Relaxed crystal structures

RuRhAl2 (Fm-3m), relaxed in r2SCAN:
{"group": "Fm-3m", "cell": {"a": 5.951}, "sites": [["Ru", "4a", 0, 0, 0], ["Rh", "4b", 0.5, 0.5, 0.5], ["Al", "8c", 0.25, 0.25, 0.25]]}

RePtAl2 (Fm-3m), relaxed in PBEsol:
{"group": "Fm-3m", "cell": {"a": 6.051}, "sites": [["Re", "4a", 0, 0, 0], ["Pt", "4b", 0.5, 0.5, 0.5], ["Al", "8c", 0.25, 0.25, 0.25]]}

OsRhAl2 (P4/mmm), relaxed in r2SCAN:
{"group": "P4/mmm", "cell": {"a": 4.218, "c": 2.997}, "sites": [["Os", "1a", 0, 0, 0], ["Rh", "1c", 0.5, 0.5, 0], ["Al", "2e", 0, 0.5, 0.5]]}
